Relaxed structures: amorphous Si50Al37Mg13 oxide

A learned potential made each cell by melting and quenching, and DFT then relaxed it at 0 K.

A cell of the glass, with its volume free (Al14Mg5O64Si19), relaxed in r2SCAN+rVV10:
102
Lattice="10.908 0 0 0 10.908 0 0 0 10.908" pbc="T T T"
O 7.952 8.254 0.008
O 3.543 1.595 0.286
O 10.331 7.925 0.304
O 8.565 2.455 0.401
Si 0.957 7.599 0.545
Si 2.038 1.885 0.774
Al 5.037 2.175 0.833
O 1.34 6.055 0.816
Si 4.637 5.255 1.04
O 5.331 3.84 1.078
O 5.883 10.133 1.096
O 5.725 6.445 1.171
O 1.762 8.713 1.372
O 1.48 0.538 1.514
Al 8.88 8.09 1.625
O 2.046 3.15 1.789
O 9.355 9.758 1.829
Al 2.031 4.867 1.925
Al 9.074 2.846 2.012
O 10.011 4.3 1.974
Si 1.74 10.073 2.27
O 5.15 1.386 2.438
O 3.698 5.363 2.432
Si 5.943 10.871 2.495
O 9.823 6.901 2.645
Si 5.969 7.24 2.581
O 7.353 8.013 2.627
O 9.845 1.406 2.653
Si 9.087 0.026 2.818
O 4.598 8.103 2.794
O 7.464 0.291 2.954
Si 10.195 5.425 3.073
O 3.149 10.223 3.061
O 7.836 3.22 3.169
O 0.993 5.191 3.39
O 0.642 9.781 3.397
O 5.884 6.228 3.885
Si 4.095 9.188 3.88
Mg 4.012 2.232 3.958
O 5.492 10.145 3.96
O 5.47 3.525 4.219
Al 4.579 5.039 4.231
O 9.263 10.381 4.431
Si 7.017 3.122 4.509
O 3.065 4.058 4.462
O 9.791 5.009 4.596
Si 10.877 10.163 4.793
Si 1.686 4.778 4.859
Mg 7.232 10.684 4.943
O 3.47 8.593 5.214
O 7.009 1.687 5.277
O 0.645 0.54 5.434
O 2.028 6.197 5.516
O 3.747 1.464 5.657
O 7.534 4.199 5.676
Mg 6.48 6.693 5.725
O 0.038 8.797 5.674
O 0.948 3.696 5.881
Si 8.866 5.102 5.914
O 4.858 5.55 6.084
O 8.366 6.629 6.098
Al 1.288 7.631 6.166
Al 0.017 1.89 6.297
O 9.279 1.758 6.515
O 5.928 8.286 6.765
Mg 9.521 8.071 6.899
Al 7.644 1.487 6.989
Mg 3.997 8.068 7.026
O 7.233 10.586 6.953
Si 4.102 1.898 7.11
O 0.069 6.722 7.083
O 9.669 4.561 7.255
O 5.685 2.122 7.446
O 3.431 3.655 7.408
O 2.105 8.485 7.498
Al 1.632 3.646 7.56
Si 4.436 5.031 7.56
O 0.986 2.054 7.766
Si 6.79 9.221 7.815
Si 10.501 5.632 8.17
O 3.53 6.237 8.191
O 8.155 8.446 8.225
O 3.426 1.216 8.36
O 5.63 4.591 8.543
O 10.542 8.789 8.639
O 7.839 2.273 8.688
O 1.113 4.966 8.675
Si 1.222 8.927 8.805
Al 6.194 3 8.871
Al 1.832 1.096 9.047
O 5.919 9.462 9.146
O 9.622 6.268 9.303
O 1.627 10.328 9.384
Al 2.438 6.002 9.614
Al 9.237 7.975 9.687
O 1.683 7.651 9.884
O 7.979 0.028 10.226
Si 7.818 1.595 10.23
O 1.226 2.121 10.321
O 6.155 2 10.364
Al 6.864 9.628 10.635
O 3.573 5.331 10.729

A cell of the glass, with its volume free (Al14Mg5O64Si19), relaxed in r2SCAN+rVV10:
102
Lattice="11.1511 0 0 0 11.1511 0 0 0 11.1511" pbc="T T T"
O 5.719 5.501 0.061
Si 5.946 3.901 0.173
Si 9.552 5.155 0.439
O 1.407 10.597 0.458
O 8.369 10.831 0.581
Si 0.207 9.588 0.706
Si 2.579 0.464 0.804
O 6.72 7.879 0.763
O 2.614 4.667 1.058
O 0.853 8.161 1.098
O 10.557 1.505 1.257
O 9.025 3.978 1.34
Al 6.855 0.387 1.35
O 10.436 6.147 1.372
O 3.774 10.874 1.545
O 2.164 1.765 1.602
O 6.131 3.48 1.716
Al 9.427 0.496 2.011
O 10.39 9.964 1.956
Si 0.348 7.033 2.137
O 7.916 1.536 2.201
Al 0.598 2.123 2.296
Al 7.772 3.289 2.26
Si 6.874 7.625 2.362
Si 2.032 4.7 2.55
O 7.207 6.066 2.53
O 6.031 10.75 2.667
O 0.735 3.788 2.76
O 1.569 6.259 2.838
Si 4.457 10.933 3.007
O 5.412 7.763 3.124
O 7.923 8.64 3.062
O 10.723 7.758 3.425
Al 9.518 9.292 3.383
O 9.216 11.044 3.709
O 0.378 1.264 3.85
O 3.033 4.375 3.832
O 3.779 9.674 3.828
O 4.343 1.093 3.924
O 7.9 3.973 3.98
Al 6.894 5.515 4.154
Si 4.538 8.346 4.317
Mg 3.313 2.537 4.813
O 5.399 5.248 4.907
Mg 6.097 1.008 5.127
Al 3.746 5.478 5.055
O 7.74 6.728 5.068
O 3.488 7.299 5.057
Si 10.814 7.8 5.134
O 10.247 3.252 5.23
O 9.625 8.91 5.193
Al 8.809 0.345 5.346
Si 0.129 1.902 5.277
Si 8.595 3.43 5.382
Mg 7.596 8.687 5.372
O 7.97 1.943 5.515
O 5.554 8.818 5.524
O 1.051 8.407 5.552
O 7.421 10.607 5.74
O 1.457 2.614 5.826
O 10.451 6.361 5.845
Mg 0.589 4.5 6.025
O 4.905 2.518 6.064
O 10.338 0.877 6.294
O 2.639 5.08 6.416
Al 8.691 6.252 6.417
O 8.42 4.522 6.542
Al 2.446 8.078 6.48
O 5.002 0.12 6.651
Si 5.031 9.661 6.868
O 3.51 9.273 7.069
Si 4.677 1.6 7.343
O 8.198 7.636 7.421
O 2.042 7.116 7.842
O 3.244 1.768 8.018
Si 2.25 5.553 7.97
O 6.076 9.23 7.996
O 0.741 4.771 8.061
Al 10.392 1.033 8.186
O 10.329 2.749 8.505
O 5.69 1.632 8.624
Si 7.251 8.271 8.568
O 0.732 0.432 8.69
Al 2.016 1.404 9.147
O 9.007 0.441 9.213
O 3.093 5.086 9.228
Si 0.13 3.786 9.263
O 6.536 7.1 9.394
Mg 7.448 1.705 9.615
O 8.064 9.196 9.601
O 1.509 3.029 9.894
Al 4.805 1.557 10.175
Si 8.97 10.307 10.285
O 3.171 0.864 10.443
O 7.091 3.381 10.357
O 10.575 4.653 10.401
O 10.417 9.641 10.541
Al 2.915 4.094 10.631
O 4.473 3.206 10.768
O 8.386 6.052 10.903
Si 6.857 6.602 10.893
O 6.098 0.829 11.028

A cell of the glass, with its volume free (Al14Mg5O64Si19), relaxed in r2SCAN+rVV10:
102
Lattice="10.7478 0 0 0 10.7478 0 0 0 10.7478" pbc="T T T"
Al 7.766 6.111 0.299
O 4.625 7.728 0.44
O 9.521 6.232 0.471
Al 6.002 0.485 0.594
O 1.716 0.909 0.65
O 5.294 4.229 0.669
O 1.98 6.672 0.659
O 9.575 10.691 1.012
Si 1.753 5.131 1.06
Al 0.169 1.149 1.34
O 10.107 2.679 1.292
Al 3.226 7.616 1.479
O 10.56 8.287 1.642
O 3.011 4.395 1.725
O 7.013 6.753 1.737
O 0.409 5.07 1.937
Si 4.501 3.873 2.022
O 3.095 9.206 2.13
Al 10.315 6.625 2.171
O 6.254 0.102 2.384
Al 10.005 9.699 2.432
O 4.31 2.328 2.529
O 0.567 0.096 2.795
O 8.167 4.432 2.828
Al 9.344 3.112 2.859
O 8.222 1.795 3.103
O 3.235 6.796 3.087
O 5.395 4.47 3.215
Si 7.346 7.148 3.211
Al 2.134 10.123 3.254
Si 7.509 0.445 3.382
O 8.986 7.084 3.429
Mg 4.864 9.404 3.398
O 8.676 9.997 3.588
O 3.637 0.181 3.775
Si 6.9 4.528 3.835
O 0.612 6.881 3.807
O 6.725 8.52 3.797
Si 3.822 1.746 3.986
O 10.644 3.155 3.987
Si 2.144 6.358 4.179
O 2.109 4.771 4.278
O 2.364 2.273 4.39
O 6.793 6.117 4.368
Si 1.282 3.454 4.691
O 1.769 9.314 4.753
Al 10.011 7.05 4.939
O 6.969 0.24 5.006
O 7.106 3.659 5.121
O 4.898 1.893 5.201
O 4.37 8.538 5.223
Al 7.842 9.17 5.176
O 2.402 6.97 5.691
Si 2.826 8.563 5.694
Mg 5.561 6.957 5.763
O 9.421 8.47 5.799
O 9.908 5.677 5.931
Si 6.034 1.19 6.12
O 1.109 3.601 6.286
O 6.867 8.28 6.411
O 5.246 5.105 6.729
Al 6.753 3.966 6.804
O 9.847 2.038 6.953
O 6.733 2.214 7.112
O 5.498 10.74 7.113
O 2.698 9.227 7.223
Si 9.356 5.602 7.446
O 8.266 10.11 7.432
Si 0.137 3.139 7.455
O 7.847 5.111 7.486
O 0.094 10.077 7.641
Al 9.504 8.701 7.723
Al 6.61 9.438 7.658
Al 9.499 0.623 7.819
Si 4.623 5.004 8.237
O 9.69 7.013 8.184
O 3.133 4.363 8.339
O 10.202 4.409 8.269
Si 1.522 9.63 8.349
Mg 4.173 10.18 8.428
O 1.138 2.544 8.603
O 5.47 8.838 8.848
O 5.734 3.985 8.916
O 4.497 6.458 8.89
O 2.433 0.135 8.994
Si 2.262 3.449 9.33
O 1.313 8.493 9.385
O 9.235 0.96 9.482
O 9.313 9.065 9.593
O 6.889 6.945 9.838
Si 5.39 7.486 9.807
O 3.3 2.434 10.035
Si 8.765 10.413 10.332
Si 2.941 0.892 10.41
Si 6.374 3.573 10.392
O 1.368 4.298 10.423
Mg 10.613 7.745 10.373
O 4.374 0.169 10.637
O 7.796 4.363 10.589
O 7.202 10.215 10.599
O 6.468 2.037 10.745
Mg 9.892 4.186 10.725

A cell of the glass, with its volume free (Al14Mg5O64Si19), relaxed in r2SCAN+rVV10:
102
Lattice="10.8577 0 0 0 10.8577 0 0 0 10.8577" pbc="T T T"
Si 3.554 3.854 0.042
O 9.388 10.171 0.111
Mg 9.784 3.97 0.344
Si 7.884 9.537 0.292
Si 1.897 6.096 0.45
O 4.516 7.199 0.547
O 3.999 9.918 0.542
O 0.348 5.482 0.637
O 5.021 4.388 0.711
Si 5.535 6.029 0.822
Si 3.66 0.579 0.91
Al 3.267 8.38 0.896
O 4.91 1.605 0.976
Al 9.722 0.682 1.183
Al 6.096 2.852 1.196
O 9.762 2.38 1.321
O 2.814 3.225 1.296
O 10.276 7.837 1.275
O 8.988 5.385 1.667
Si 10.302 6.329 1.8
O 7.61 9.019 1.801
O 2.55 6.107 1.912
O 0.205 10.796 2.055
O 6.272 6.078 2.217
O 8.438 0.465 2.438
O 3.049 0.708 2.437
O 2.408 8.797 2.388
O 7.153 3.396 2.487
Al 7.584 5.101 2.729
Mg 0.411 8.85 2.676
Al 2.741 2.662 2.962
Mg 8.835 2.375 3.132
Si 8.183 9.84 3.107
O 1.081 2.113 3.29
O 0.173 6.405 3.261
Si 0.491 0.627 3.507
Al 1.925 5.94 3.52
Al 2.964 10.08 3.451
O 9.509 9.11 3.737
O 2.051 4.232 3.848
O 9.827 3.728 4.206
O 7.041 10.008 4.206
O 3.901 2.398 4.263
O 1.369 10.329 4.253
O 10.046 0.977 4.446
O 7.977 5.592 4.35
O 4.365 9.931 4.416
Al 0.673 3.403 4.611
O 2.492 7.015 4.744
Si 5.75 10.293 5.128
O 5.95 3.72 5.307
Al 9.465 5.111 5.319
Si 5.013 2.445 5.38
O 5.796 1.027 5.538
Mg 10.224 8.735 5.495
Al 6.82 5.164 5.643
O 1.22 2.099 5.811
O 0.338 4.764 5.916
Al 10.588 1.086 6.126
O 5.996 6.58 6.142
O 9.605 6.95 6.265
Si 2.507 7.366 6.3
O 6.021 9.326 6.412
O 8.27 4.618 6.604
O 1.266 8.388 6.608
O 10.449 10.318 6.739
Si 5.469 7.882 6.905
O 3.864 8.017 6.862
O 4.202 2.605 6.955
Al 2.352 2.332 7.138
O 9.832 2.18 7.212
O 2.285 6.037 7.203
Si 1.081 4.989 7.369
Al 0.514 9.359 7.847
Si 9.74 6.805 7.876
O 1.666 3.657 7.985
O 2.171 0.899 8.06
O 6.263 3.91 8.26
Al 7.936 4.397 8.289
O 10.763 5.633 8.312
Si 5.123 2.785 8.407
O 5.98 7.723 8.455
O 8.284 6.262 8.599
O 10.221 8.17 8.598
O 5.78 1.334 8.709
Si 9.63 2.071 8.778
O 8.412 1.043 9.028
O 9.155 3.582 9.304
Si 7.08 7.128 9.424
O 1.006 9.989 9.412
Si 1.487 0.7 9.493
O 4.01 3.088 9.536
O 0.091 1.591 9.639
Si 6.985 1.145 9.797
O 7.899 8.248 10.188
O 2.705 5.11 10.322
O 6.588 5.967 10.411
Mg 10.819 8.687 10.492
O 6.809 10.615 10.611
O 2.446 1.005 10.728
O 7.1 2.466 10.709
O 1.854 7.646 10.787

A cell of the glass, with its volume free (Al14Mg5O64Si19), relaxed in r2SCAN+rVV10:
102
Lattice="10.9128 0 0 0 10.9128 0 0 0 10.9128" pbc="T T T"
Al 2.667 1.492 0.004
O 9.627 2.13 0.333
O 4.266 1.989 0.377
Si 5.834 1.932 0.473
Si 10.848 3.141 0.507
Mg 4.03 9.118 0.58
O 0.051 10.686 0.61
O 2.636 10.707 0.553
Al 3.831 5.956 0.663
O 8.308 10.384 0.714
O 10.546 7.008 0.774
Si 9.384 5.889 0.946
Si 6.786 10.096 0.893
O 1.352 2.408 1.004
O 2.158 6.126 1.048
O 4.921 7.237 1.122
O 4.301 4.455 1.312
O 6.531 3.095 1.431
Si 1.329 10.212 1.387
O 10.31 4.488 1.451
O 6.213 0.689 1.6
Si 1.023 7.079 1.572
O 1.52 8.607 1.6
O 8.108 6.476 1.691
O 6.688 8.978 2.07
Si 5.556 4.155 2.22
Al 6.402 7.05 2.183
O 4.035 9.579 2.603
O 6.145 5.426 2.929
O 1.541 10.737 2.947
Mg 1.509 1.831 3
O 0.535 6.556 3.109
Al 6.451 1.53 3.204
Mg 0.476 4.476 3.295
Al 5.573 9.539 3.348
O 5.069 2.951 3.364
O 2.318 3.857 3.379
O 10.695 2.551 3.45
O 8.003 2.072 3.644
Al 2.751 9.622 3.775
O 5.876 7.892 3.999
O 6.09 0.094 4.186
Si 3.579 3.298 4.173
O 3.041 1.733 4.342
Si 9.474 1.855 4.279
O 2.278 8.056 4.324
O 9.704 0.218 4.469
Si 0.846 7.425 4.513
O 8.194 8.856 4.639
O 10.719 8.639 4.757
Si 6.95 7.993 5.198
Si 9.527 9.666 5.166
O 3.505 10.262 5.237
O 4.057 3.976 5.525
O 0.704 6.196 5.572
O 7.299 6.486 5.643
Si 3.338 0.856 5.708
O 9.494 2.672 5.681
Mg 6.163 0.092 6.184
O 4.734 1.47 6.296
O 6.263 8.856 6.398
O 6.834 3.917 6.491
O 2.103 1.134 6.661
Al 5.046 3.172 6.705
O 9.353 9.83 6.741
Al 8.265 2.817 6.819
Si 6.937 5.542 6.874
O 7.294 1.463 7.141
Si 1.048 6.009 7.178
O 0.467 4.504 7.493
O 2.591 6.298 7.476
O 5.526 5.763 7.623
O 8.143 5.712 7.931
O 0.194 7.118 8.015
Si 1.414 0.846 8.104
O 0.1 1.84 8.062
Si 6.169 8.897 8.108
O 1.032 10.212 8.211
O 6.056 10.507 8.162
O 4.581 3.47 8.333
O 9.039 3.383 8.385
Al 9.084 9.672 8.425
Si 10.748 3.368 8.451
O 4.872 8.124 8.545
O 7.686 8.478 8.575
Al 3.434 7.182 8.724
Al 7.141 0.819 8.767
Mg 9.268 7.076 8.94
Al 0.843 8.628 8.938
Si 5.105 4.839 8.96
O 8.779 0.29 9.2
O 2.319 1.455 9.26
Al 8.058 4.577 9.32
O 10.099 8.784 9.499
O 2.344 8.135 9.69
O 6.431 4.592 9.835
O 4.02 5.774 9.765
O 0.271 3.777 9.953
O 6.681 1.812 10.06
O 9.044 5.571 10.302
O 5.691 9.843 10.706
Al 9.496 0.423 10.877

A cell of the glass, with its volume free (Al14Mg5O64Si19), relaxed in r2SCAN+rVV10:
102
Lattice="11.2782 0 0 0 11.2782 0 0 0 11.2782" pbc="T T T"
O 2.894 8.23 0.381
Al 2.184 0.427 0.451
Si 4.185 7.295 0.56
O 7.628 9.046 0.571
Al 6.529 11.097 0.581
O 9.796 4.765 0.691
O 8.249 0.213 0.896
Si 8.98 10.005 0.915
O 10.767 7.454 1.234
O 5.735 1.239 1.293
O 0.746 0.824 1.446
O 3.313 11.124 1.648
Mg 6.319 8.344 1.935
Si 8.907 4.865 1.994
O 5.761 10.226 2.011
Mg 7.481 1.884 2.074
O 7.741 3.786 2.135
O 4.627 7.3 2.112
Si 4.731 0.227 2.208
O 8.271 6.366 2.293
O 9.502 9.638 2.37
Al 10.46 8.22 2.731
Si 0.708 1.281 2.958
O 9.81 4.636 3.346
O 2.129 1.854 3.446
O 10.761 2.251 3.418
O 0.741 8.625 3.385
O 4.596 0.857 3.694
O 6.883 7.891 3.773
Si 8.108 6.802 3.88
O 7.547 1.861 3.977
O 4.189 3.449 4.05
Mg 4.417 7.374 3.964
O 0.283 11.264 3.993
Si 3.528 1.964 4.229
Mg 7.818 3.745 4.234
O 9.556 7.566 4.217
Si 10.593 3.602 4.337
Si 0.921 9.778 4.426
O 0.699 4.112 4.837
O 7.697 5.606 4.857
O 4.984 5.843 4.866
O 4.791 9.099 4.911
O 7.476 10.328 4.919
O 2.396 9.998 4.966
Al 7.491 0.691 5.227
Al 6.553 8.971 5.183
Si 4.267 4.478 5.302
O 9.463 3.39 5.551
Al 10.642 0.152 5.666
O 11.069 9.635 5.662
O 3.348 1.815 5.799
O 0.463 6.683 5.788
Al 10.485 7.81 5.869
O 2.949 4.863 6.045
Si 3.586 9.476 5.951
Al 1.253 5.191 6.095
O 9.088 0.824 6.152
O 0.542 1.265 6.282
Mg 6.295 6.005 6.293
O 6.325 1.281 6.405
O 5.46 3.895 6.409
O 6.733 7.901 6.517
O 3.185 8.016 6.53
Al 9.173 2.403 7.005
O 3.841 10.586 7.066
Al 3.443 0.958 7.24
Si 5.906 2.541 7.245
O 9.465 7.907 7.193
Si 0.663 2.265 7.547
O 0.972 3.893 7.468
O 7.499 3.062 7.799
O 7.535 5.781 7.819
Al 7.924 7.574 7.775
Si 3.142 7.291 7.993
O 1.859 6.307 8.073
O 4.652 2.016 8.239
O 10.442 2.257 8.182
O 4.498 6.418 8.247
O 2.087 1.681 8.267
Si 7.463 4.506 8.786
Al 1.502 4.85 8.91
O 3.017 8.494 9.073
O 7.383 8.247 9.249
O 3.099 4.155 9.325
Al 3.273 2.43 9.473
O 6.018 4.345 9.464
Al 4.514 5.255 9.57
O 8.796 4.4 9.654
O 0.187 4.777 9.984
O 9.73 6.804 10.243
O 0.724 8.076 10.199
O 6.172 10.451 10.301
Si 10 5.203 10.428
Si 2.12 8.884 10.38
Si 6.648 8.916 10.437
O 1.883 10.438 10.573
O 2.982 1.739 10.947
Si 10.617 7.968 10.996
O 9.96 9.493 11.004
O 4.082 5.886 11.109
O 5.535 8.008 11.186
